Relaxed structures from a DFT study of the N vacancy at the coherent twin boundary through the cations on (111) in TiN (Fm-3m)

They can include metastable forms and reference structures, such as a clean host or a free molecule. Learned potentials proposed many of the starting structures, and made any amorphous part.

A guest at one site (N125Ti126), relaxed in r2SCAN:
251
Lattice="8.9782 0 0 -4.4891 7.7754 0 0 0 34.3876" pbc="T T T"
Ti 1.497 0.864 1.161
Ti 4.489 0.86 1.15
Ti 7.481 0.864 1.161
Ti 0 3.461 1.151
Ti 2.989 3.458 1.15
Ti 5.989 3.458 1.15
Ti -1.492 6.045 1.151
Ti 1.492 6.045 1.151
Ti 4.489 6.046 1.161
N 0 1.725 2.374
N 2.997 1.73 2.372
N 5.982 1.73 2.372
N -1.498 4.319 2.38
N 1.498 4.319 2.38
N 4.489 4.315 2.372
N -2.995 6.913 2.374
N 0 6.913 2.38
N 2.995 6.913 2.374
Ti 0 0 3.609
Ti 2.979 0.005 3.592
Ti 5.999 0.005 3.592
Ti 1.494 2.577 3.592
Ti 4.489 2.592 3.589
Ti 7.484 2.577 3.592
Ti 0 5.184 3.589
Ti 3.004 5.193 3.592
Ti 5.974 5.193 3.592
N 1.498 0.865 4.834
N 4.489 0.865 4.826
N 7.481 0.865 4.834
N 0 3.458 4.823
N 2.994 3.455 4.826
N 5.985 3.455 4.826
N -1.495 6.047 4.823
N 1.495 6.047 4.823
N 4.489 6.046 4.834
Ti 0 1.78 6.006
Ti -2.948 6.886 6.006
Ti 2.948 6.886 6.006
Ti 2.981 1.721 6.054
Ti 5.997 1.721 6.054
Ti -1.508 4.313 6.055
Ti 1.508 4.313 6.055
Ti 4.489 4.333 6.054
Ti 0 6.925 6.055
N 2.991 0.001 7.237
N 5.988 0.001 7.237
N -1.496 2.59 7.237
N 1.496 2.59 7.237
N 4.489 2.592 7.227
N -2.994 5.185 7.237
N 0 5.184 7.23
N 2.994 5.185 7.237
Ti 4.489 0.861 8.525
Ti 0 3.448 8.518
Ti 2.991 3.457 8.525
Ti 5.988 3.457 8.525
Ti -1.503 6.051 8.518
Ti 1.503 6.051 8.518
Ti 1.545 0.892 8.56
Ti 7.434 0.892 8.56
Ti 4.489 5.992 8.56
N 0 0 9.704
N 3 0.001 9.823
N 5.979 0.001 9.823
N -1.5 2.597 9.823
N 1.5 2.597 9.823
N 4.489 2.592 9.824
N -2.99 5.177 9.823
N 0 5.184 9.815
N 2.99 5.177 9.823
Ti 0 1.714 10.965
Ti 2.998 1.731 11.012
Ti 5.981 1.731 11.012
Ti -1.501 4.317 11.009
Ti 1.501 4.317 11.009
Ti 4.489 4.314 11.012
Ti -3.005 6.918 10.965
Ti 0 6.916 11.009
Ti 3.005 6.918 10.965
N 1.491 0.861 12.219
N 4.489 0.864 12.23
N 7.487 0.861 12.219
N 0 3.451 12.22
N 2.993 3.455 12.23
N 5.985 3.455 12.23
N -1.5 6.05 12.22
N 1.5 6.05 12.22
N 4.489 6.054 12.219
Ti 0 0 13.464
Ti -1.495 2.596 13.463
Ti 1.495 2.596 13.463
Ti 4.489 2.592 13.459
Ti -2.988 5.183 13.463
Ti 0 5.184 13.475
Ti 2.988 5.183 13.463
Ti -1.493 7.772 13.463
Ti 1.493 7.772 13.463
N 0 1.725 14.674
N 2.992 1.727 14.675
N 5.986 1.727 14.675
N -1.496 4.32 14.676
N 1.496 4.32 14.676
N 4.489 4.321 14.675
N -2.995 6.913 14.674
N 0 6.911 14.676
N 2.995 6.913 14.674
Ti 1.495 0.863 15.893
Ti 4.489 0.863 15.892
Ti 7.483 0.863 15.893
Ti 0 3.454 15.885
Ti 2.992 3.456 15.892
Ti 5.986 3.456 15.892
Ti -1.498 6.048 15.885
Ti 1.498 6.048 15.885
Ti 4.489 6.049 15.893
N 0 0 17.118
N 2.993 0 17.118
N 5.986 0 17.118
N -1.496 2.592 17.118
N 1.496 2.592 17.118
N 4.489 2.592 17.119
N -2.993 5.184 17.118
N 0 5.184 17.117
N 2.993 5.184 17.118
Ti 0 1.728 18.343
Ti 2.993 1.728 18.345
Ti 5.985 1.728 18.345
Ti -1.497 4.319 18.347
Ti 1.497 4.319 18.347
Ti 4.489 4.319 18.345
Ti -2.993 6.911 18.343
Ti 0 6.913 18.347
Ti 2.993 6.911 18.343
N 1.496 0.864 19.56
N 4.489 0.864 19.56
N 7.482 0.864 19.56
N 0 3.456 19.56
N 2.993 3.456 19.56
N 5.985 3.456 19.56
N -1.496 6.048 19.56
N 1.496 6.048 19.56
N 4.489 6.047 19.56
Ti 0 0 20.773
Ti 2.993 -0.001 20.773
Ti 5.985 -0.001 20.773
Ti -1.496 2.592 20.773
Ti 1.496 2.592 20.773
Ti 4.489 2.592 20.772
Ti -2.992 5.184 20.773
Ti 0 5.184 20.773
Ti 2.992 5.184 20.773
N 0 1.728 22.013
N 2.993 1.728 22.014
N 5.986 1.728 22.014
N -1.496 4.32 22.013
N 1.496 4.32 22.013
N 4.489 4.32 22.014
N -2.993 6.912 22.013
N 0 6.912 22.013
N 2.993 6.912 22.013
Ti 1.496 0.864 23.235
Ti 4.489 0.864 23.236
Ti 7.482 0.864 23.235
Ti 0 3.456 23.234
Ti 2.993 3.456 23.236
Ti 5.985 3.456 23.236
Ti -1.496 6.047 23.234
Ti 1.496 6.047 23.234
Ti 4.489 6.048 23.235
N 0 0 24.422
N 2.993 0 24.423
N 5.985 0 24.423
N -1.496 2.592 24.423
N 1.496 2.592 24.423
N 4.489 2.592 24.423
N -2.992 5.184 24.423
N 0 5.184 24.423
N 2.992 5.184 24.423
Ti 0 1.728 25.716
Ti 2.993 1.728 25.717
Ti 5.986 1.728 25.717
Ti -1.496 4.32 25.717
Ti 1.496 4.32 25.717
Ti 4.489 4.32 25.717
Ti -2.993 6.911 25.716
Ti 0 6.911 25.717
Ti 2.993 6.911 25.716
N 0 0 27.01
N 2.992 0 27.012
N 5.986 0 27.012
N -1.496 2.591 27.012
N 1.496 2.591 27.012
N 4.489 2.592 27.013
N -2.993 5.184 27.012
N 0 5.184 27.013
N 2.993 5.184 27.012
Ti 1.494 0.863 28.208
Ti 4.489 0.864 28.202
Ti 7.484 0.863 28.208
Ti 0 3.454 28.201
Ti 2.993 3.456 28.202
Ti 5.985 3.456 28.202
Ti -1.498 6.048 28.201
Ti 1.498 6.048 28.201
Ti 4.489 6.05 28.208
N 0 1.73 29.423
N 2.994 1.729 29.422
N 5.984 1.729 29.422
N -1.496 4.32 29.423
N 1.496 4.32 29.423
N 4.489 4.318 29.422
N -2.991 6.91 29.423
N 0 6.912 29.423
N 2.991 6.91 29.423
Ti 0 0 30.656
Ti 2.99 0.002 30.66
Ti 5.989 0.002 30.66
Ti 1.496 2.588 30.66
Ti 4.489 2.592 30.66
Ti 7.482 2.588 30.66
Ti 0 5.184 30.665
Ti 2.996 5.186 30.66
Ti 5.982 5.186 30.66
N 1.496 0.864 31.879
N 4.489 0.862 31.876
N 7.482 0.864 31.879
N 0 3.456 31.877
N 2.991 3.457 31.876
N 5.987 3.457 31.876
N -1.496 6.047 31.877
N 1.496 6.047 31.877
N 4.489 6.048 31.879
Ti 0 1.732 33.092
Ti 2.995 1.729 33.096
Ti 5.983 1.729 33.096
Ti -1.496 4.32 33.099
Ti 1.496 4.32 33.099
Ti 4.489 4.317 33.096
Ti -2.989 6.909 33.092
Ti 0 6.911 33.099
Ti 2.989 6.909 33.092
N 0 0 34.317
N 2.991 0.001 34.319
N 5.987 0.001 34.319
N -1.496 2.59 34.319
N 1.496 2.59 34.319
N 4.489 2.592 34.323
N -2.994 5.185 34.319
N 0 5.184 34.315
N 2.994 5.185 34.319

A guest at one site (N125Ti126), relaxed in r2SCAN:
251
Lattice="8.9782 0 0 -4.4891 7.7754 0 0 0 34.3876" pbc="T T T"
Ti 4.477 0.872 1.148
Ti 7.494 0.872 1.148
Ti -0.001 3.442 1.148
Ti 2.994 3.442 1.148
Ti -1.509 6.054 1.148
Ti 4.502 6.054 1.148
Ti 1.496 0.864 1.181
Ti 5.985 3.456 1.162
Ti 1.496 6.048 1.156
N 0.003 1.726 2.379
N 2.99 1.726 2.379
N 5.985 1.728 2.368
N -1.497 4.32 2.368
N 1.496 4.323 2.371
N 4.489 4.32 2.368
N -2.993 6.915 2.379
N 0.003 6.91 2.371
N 2.989 6.91 2.371
Ti 1.496 2.651 3.545
Ti -1.445 7.746 3.545
Ti 4.438 7.746 3.545
Ti 5.985 0.018 3.598
Ti -1.484 2.585 3.585
Ti 4.477 2.585 3.585
Ti -2.993 5.198 3.585
Ti -0.015 5.175 3.598
Ti 3.008 5.175 3.598
N 4.473 0.864 4.822
N 7.498 0.864 4.822
N 0.008 3.442 4.822
N 2.985 3.442 4.822
N 5.985 3.456 4.814
N 1.496 6.048 4.824
N -1.504 6.061 4.822
N 4.497 6.061 4.822
Ti 5.985 1.711 6.018
Ti -1.482 4.328 6.018
Ti 1.496 4.305 6.042
Ti 4.474 4.328 6.018
Ti -0.013 6.919 6.042
Ti 3.005 6.919 6.042
Ti -0.065 1.765 6.092
Ti 3.058 1.765 6.092
Ti -2.993 6.836 6.092
N 0.006 0.004 7.218
N 2.986 0.004 7.218
N 1.496 2.584 7.218
N 4.495 2.595 7.233
N 7.476 2.595 7.233
N 0.001 5.184 7.227
N 2.991 5.184 7.227
N 5.985 5.177 7.233
N 1.496 7.774 7.227
Ti 1.496 0.864 8.502
Ti 4.49 0.859 8.529
Ti 7.481 0.859 8.529
Ti 0.004 3.458 8.529
Ti 2.989 3.458 8.529
Ti 5.985 3.456 8.516
Ti -1.492 6.049 8.529
Ti 1.496 6.048 8.52
Ti 4.485 6.049 8.529
N 0.003 0.002 9.814
N 2.99 0.002 9.814
N -1.494 2.59 9.818
N 1.496 2.589 9.814
N 4.486 2.59 9.818
N -2.993 5.187 9.818
N 0.004 5.186 9.817
N 2.989 5.186 9.817
N 1.496 7.771 9.817
Ti 0 1.728 11.008
Ti 2.993 1.728 11.008
Ti 5.985 1.729 11.002
Ti -1.498 4.319 11.002
Ti 1.496 4.321 11.01
Ti 4.49 4.319 11.002
Ti -2.993 6.911 11.008
Ti 0.001 6.911 11.01
Ti 2.992 6.911 11.01
N 1.496 0.864 12.225
N 4.49 0.864 12.226
N 7.481 0.864 12.226
N -0.001 3.456 12.226
N 2.993 3.456 12.226
N 5.985 3.456 12.227
N -1.496 6.047 12.226
N 1.496 6.048 12.23
N 4.489 6.047 12.226
Ti 0.001 0 13.465
Ti 2.992 0 13.465
Ti 5.985 0.001 13.465
Ti -1.495 2.591 13.463
Ti 1.496 2.591 13.465
Ti 4.488 2.591 13.463
Ti -2.993 5.185 13.463
Ti -0.001 5.183 13.465
Ti 2.994 5.183 13.465
N 0 1.728 14.679
N 2.993 1.728 14.679
N 5.985 1.728 14.679
N -1.497 4.319 14.679
N 1.496 4.32 14.679
N 4.489 4.319 14.679
N -2.993 6.911 14.679
N 0 6.911 14.679
N 2.993 6.911 14.679
Ti 1.496 0.864 15.896
Ti 4.489 0.864 15.896
Ti 7.482 0.864 15.896
Ti 0 3.456 15.896
Ti 2.993 3.456 15.896
Ti 5.985 3.456 15.896
Ti -1.496 6.047 15.896
Ti 1.496 6.048 15.897
Ti 4.489 6.047 15.896
N 0 0 17.121
N 2.993 0 17.121
N 5.985 0 17.121
N -1.496 2.592 17.12
N 1.496 2.592 17.121
N 4.489 2.592 17.12
N -2.993 5.183 17.12
N 0 5.183 17.121
N 2.993 5.183 17.121
Ti 0 1.728 18.346
Ti 2.993 1.728 18.346
Ti 5.985 1.728 18.345
Ti -1.496 4.32 18.345
Ti 1.496 4.32 18.345
Ti 4.489 4.32 18.345
Ti -2.993 6.911 18.346
Ti 0 6.911 18.345
Ti 2.993 6.911 18.345
N 1.496 0.864 19.562
N 4.489 0.864 19.562
N 7.482 0.864 19.562
N 0 3.456 19.562
N 2.993 3.456 19.562
N 5.985 3.456 19.562
N -1.496 6.048 19.562
N 1.496 6.048 19.562
N 4.489 6.048 19.562
Ti 0 0 20.777
Ti 2.993 0 20.777
Ti 5.985 0 20.777
Ti -1.496 2.591 20.777
Ti 1.496 2.592 20.777
Ti 4.489 2.591 20.777
Ti -2.993 5.184 20.777
Ti 0 5.184 20.777
Ti 2.993 5.184 20.777
N 0 1.728 22.015
N 2.993 1.728 22.015
N 5.985 1.728 22.015
N -1.497 4.32 22.015
N 1.496 4.32 22.015
N 4.489 4.32 22.015
N -2.993 6.911 22.015
N 0 6.911 22.015
N 2.993 6.911 22.015
Ti 1.496 0.864 23.233
Ti 4.489 0.864 23.235
Ti 7.482 0.864 23.235
Ti 0 3.456 23.235
Ti 2.993 3.456 23.235
Ti 5.985 3.456 23.234
Ti -1.496 6.048 23.235
Ti 1.496 6.048 23.237
Ti 4.489 6.048 23.235
N 0 0 24.425
N 2.993 0 24.425
N 5.985 0 24.424
N -1.496 2.592 24.424
N 1.496 2.592 24.425
N 4.489 2.592 24.424
N -2.993 5.184 24.424
N 0 5.183 24.424
N 2.993 5.183 24.424
Ti 0 1.728 25.719
Ti 2.992 1.728 25.719
Ti 5.985 1.728 25.718
Ti -1.497 4.319 25.718
Ti 1.496 4.321 25.719
Ti 4.49 4.319 25.718
Ti -2.993 6.912 25.719
Ti 0.001 6.911 25.719
Ti 2.992 6.911 25.719
N 2.994 -0.001 27.014
N 5.985 0 27.013
N 8.977 -0.001 27.014
N -1.497 2.592 27.012
N 1.496 2.593 27.014
N 4.49 2.592 27.012
N -2.993 5.183 27.012
N 0 5.183 27.013
N 2.993 5.183 27.013
Ti 1.496 0.864 28.197
Ti 4.49 0.866 28.201
Ti 7.481 0.866 28.201
Ti -0.002 3.455 28.201
Ti 2.995 3.455 28.201
Ti 5.985 3.456 28.206
Ti -1.498 6.046 28.201
Ti 1.496 6.048 28.201
Ti 4.491 6.046 28.201
N 0.002 1.727 29.422
N 2.991 1.727 29.422
N 5.985 1.725 29.421
N -1.494 4.321 29.421
N 1.496 4.319 29.421
N 4.487 4.321 29.421
N -2.993 6.913 29.422
N 0 6.912 29.421
N 2.993 6.912 29.421
Ti 5.985 0.002 30.664
Ti 1.496 2.595 30.661
Ti 4.492 2.594 30.659
Ti 7.479 2.594 30.659
Ti -0.002 5.183 30.664
Ti 2.994 5.183 30.664
Ti 5.985 5.18 30.659
Ti -1.493 7.774 30.661
Ti 4.486 7.774 30.661
N 1.496 0.864 31.871
N 4.488 0.865 31.875
N 7.483 0.865 31.875
N 0 3.454 31.875
N 2.993 3.454 31.875
N 5.985 3.456 31.877
N -1.498 6.048 31.875
N 1.496 6.048 31.87
N 4.49 6.048 31.875
Ti 0.001 1.727 33.092
Ti 2.991 1.727 33.092
Ti 5.985 1.724 33.087
Ti -1.493 4.322 33.087
Ti 1.496 4.325 33.084
Ti 4.485 4.322 33.087
Ti -2.993 6.913 33.092
Ti 0.004 6.909 33.084
Ti 2.988 6.909 33.084
N 0.002 0.001 34.314
N 2.991 0.001 34.314
N 1.496 2.589 34.314
N 4.493 2.594 34.313
N 7.478 2.594 34.313
N 0.002 5.185 34.321
N 2.991 5.185 34.321
N 5.985 5.18 34.313
N 1.496 7.773 34.321

A guest at one site (N125Ti126), relaxed in r2SCAN:
251
Lattice="8.9782 0 0 -4.4891 7.7754 0 0 0 34.3876" pbc="T T T"
Ti 1.447 0.835 1.106
Ti 4.539 0.835 1.106
Ti 2.993 3.513 1.106
Ti 7.482 0.878 1.166
Ti 0.013 3.448 1.159
Ti 5.972 3.448 1.159
Ti 1.484 6.04 1.166
Ti 4.502 6.04 1.166
Ti -1.496 6.063 1.159
N 0.012 1.728 2.368
N 5.973 1.728 2.368
N -1.496 4.32 2.366
N 1.503 4.309 2.368
N 4.483 4.309 2.368
N -2.987 6.922 2.368
N -0.006 6.922 2.368
N 2.993 6.911 2.374
Ti 0.017 0.01 3.576
Ti 5.968 0.01 3.576
Ti 1.449 2.619 3.628
Ti 4.536 2.619 3.628
Ti 7.482 2.578 3.57
Ti 0.012 5.191 3.57
Ti 2.993 5.163 3.576
Ti 5.973 5.191 3.57
Ti -1.496 7.721 3.628
N 1.495 0.863 4.815
N 4.491 0.863 4.815
N 7.482 0.862 4.82
N -0.002 3.457 4.82
N 2.993 3.458 4.815
N 5.988 3.457 4.82
N -1.496 6.045 4.82
N 1.498 6.049 4.82
N 4.487 6.049 4.82
Ti 0.012 1.72 6.042
Ti 2.993 1.728 6.007
Ti 5.973 1.72 6.042
Ti -1.496 4.32 6.039
Ti 1.509 4.313 6.042
Ti 4.476 4.313 6.042
Ti -2.993 6.926 6.042
Ti 0.001 6.926 6.042
Ti 2.993 6.911 6.038
N 2.993 0.003 7.229
N -1.496 2.593 7.226
N 1.499 2.59 7.229
N 4.486 2.59 7.229
N -2.992 5.183 7.226
N -0.001 5.183 7.226
N 2.993 5.186 7.234
N 1.499 7.774 7.234
N 4.487 7.774 7.234
Ti 1.497 0.865 8.525
Ti 4.488 0.865 8.525
Ti 7.482 0.866 8.527
Ti -0.002 3.457 8.529
Ti 2.993 3.454 8.525
Ti 5.988 3.457 8.529
Ti -1.496 6.045 8.529
Ti 1.495 6.047 8.527
Ti 4.491 6.047 8.527
N 0 0 9.821
N 5.986 0 9.821
N -1.496 2.591 9.819
N 1.495 2.593 9.818
N 4.491 2.593 9.818
N -2.994 5.184 9.819
N 0.001 5.184 9.819
N 2.993 5.184 9.821
N -1.496 7.773 9.818
Ti 0.001 1.727 11.005
Ti 2.993 1.728 11.004
Ti 5.985 1.727 11.005
Ti -1.496 4.32 11.003
Ti 1.497 4.319 11.005
Ti 4.488 4.319 11.005
Ti -2.993 6.912 11.005
Ti 0 6.912 11.005
Ti 2.993 6.911 11.006
N 1.496 0.864 12.227
N 4.489 0.864 12.227
N 7.482 0.864 12.227
N 0 3.456 12.226
N 2.993 3.456 12.227
N 5.985 3.456 12.226
N -1.496 6.048 12.226
N 1.496 6.047 12.227
N 4.489 6.047 12.227
Ti 2.993 0 13.467
Ti 5.986 -0.001 13.467
Ti 8.977 -0.001 13.467
Ti -1.496 2.593 13.467
Ti 1.497 2.592 13.467
Ti 4.489 2.592 13.467
Ti -2.992 5.183 13.467
Ti -0.001 5.183 13.467
Ti 2.993 5.185 13.467
N 0 1.728 14.68
N 2.993 1.728 14.679
N 5.985 1.728 14.68
N -1.496 4.32 14.68
N 1.497 4.319 14.68
N 4.489 4.319 14.68
N -2.993 6.912 14.68
N 0 6.912 14.68
N 2.993 6.911 14.68
Ti 1.497 0.864 15.895
Ti 4.489 0.864 15.895
Ti 7.482 0.864 15.895
Ti -0.001 3.456 15.895
Ti 2.993 3.455 15.895
Ti 5.987 3.456 15.895
Ti -1.496 6.046 15.895
Ti 1.496 6.048 15.895
Ti 4.489 6.048 15.895
N 0 0 17.121
N 2.993 0 17.121
N 5.986 0 17.121
N -1.496 2.591 17.121
N 1.496 2.592 17.121
N 4.489 2.592 17.121
N -2.993 5.184 17.121
N 0 5.184 17.121
N 2.993 5.184 17.121
Ti 0 1.728 18.347
Ti 2.993 1.728 18.348
Ti 5.986 1.728 18.347
Ti -1.496 4.32 18.346
Ti 1.496 4.32 18.347
Ti 4.489 4.32 18.347
Ti -2.993 6.911 18.347
Ti 0 6.911 18.347
Ti 2.993 6.911 18.348
N 1.496 0.864 19.562
N 4.489 0.864 19.562
N 7.482 0.864 19.562
N 0 3.456 19.562
N 2.993 3.456 19.562
N 5.985 3.456 19.562
N -1.496 6.048 19.562
N 1.496 6.047 19.562
N 4.489 6.047 19.562
Ti 0 0 20.775
Ti 2.993 0 20.776
Ti 5.985 0 20.775
Ti -1.496 2.592 20.776
Ti 1.496 2.592 20.776
Ti 4.489 2.592 20.776
Ti -2.993 5.184 20.776
Ti 0 5.184 20.776
Ti 2.993 5.184 20.775
N 0 1.728 22.015
N 2.993 1.728 22.015
N 5.986 1.728 22.015
N -1.496 4.32 22.014
N 1.496 4.32 22.015
N 4.489 4.32 22.015
N -2.993 6.911 22.015
N 0 6.911 22.015
N 2.993 6.911 22.015
Ti 1.496 0.864 23.237
Ti 4.489 0.864 23.237
Ti 7.482 0.864 23.237
Ti 0 3.456 23.236
Ti 2.993 3.456 23.237
Ti 5.986 3.456 23.236
Ti -1.496 6.047 23.236
Ti 1.496 6.047 23.237
Ti 4.489 6.047 23.237
N 0 0 24.424
N 2.993 0 24.422
N 5.985 0 24.424
N -1.496 2.592 24.424
N 1.496 2.592 24.422
N 4.49 2.592 24.422
N -2.993 5.183 24.424
N 0 5.183 24.424
N 2.993 5.183 24.424
Ti 0.001 1.728 25.716
Ti 2.993 1.728 25.716
Ti 5.985 1.728 25.716
Ti -1.496 4.32 25.715
Ti 1.497 4.319 25.716
Ti 4.489 4.319 25.716
Ti -2.992 6.912 25.716
Ti 0 6.912 25.716
Ti 2.993 6.911 25.718
N 0 0 27.012
N 2.993 0 27.012
N 5.985 0 27.012
N -1.496 2.591 27.012
N 1.497 2.592 27.012
N 4.489 2.592 27.012
N -2.993 5.184 27.012
N 0.001 5.184 27.012
N 2.993 5.184 27.012
Ti 1.494 0.863 28.201
Ti 4.492 0.863 28.201
Ti 7.482 0.86 28.209
Ti -0.001 3.456 28.202
Ti 2.993 3.459 28.201
Ti 5.987 3.456 28.202
Ti -1.496 6.046 28.202
Ti 1.499 6.049 28.209
Ti 4.486 6.049 28.209
N 0.002 1.73 29.422
N 2.993 1.728 29.419
N 5.984 1.73 29.422
N -1.496 4.32 29.423
N 1.496 4.317 29.422
N 4.49 4.317 29.422
N -2.99 6.912 29.422
N -0.003 6.912 29.422
N 2.993 6.911 29.418
Ti 2.993 0 30.663
Ti 1.497 2.592 30.663
Ti 4.489 2.592 30.663
Ti 7.482 2.586 30.657
Ti 0.005 5.186 30.657
Ti 2.993 5.193 30.651
Ti 5.98 5.186 30.657
Ti 1.504 7.771 30.651
Ti 4.481 7.771 30.651
N 1.499 0.866 31.873
N 4.486 0.866 31.873
N 7.482 0.864 31.881
N -0.004 3.458 31.871
N 2.993 3.452 31.873
N 5.989 3.458 31.871
N -1.496 6.043 31.871
N 1.496 6.047 31.881
N 4.489 6.047 31.881
Ti 0.012 1.735 33.089
Ti 2.993 1.728 33.115
Ti 5.974 1.735 33.089
Ti -1.496 4.32 33.092
Ti 1.496 4.306 33.089
Ti 4.49 4.306 33.089
Ti -2.98 6.918 33.089
Ti -0.012 6.918 33.089
Ti 2.993 6.911 33.09
N 2.993 0.003 34.322
N -1.496 2.594 34.316
N 1.499 2.59 34.322
N 4.487 2.59 34.322
N -2.99 5.182 34.316
N -0.002 5.182 34.316
N 2.993 5.189 34.316
N 1.501 7.773 34.316
N 4.485 7.773 34.316
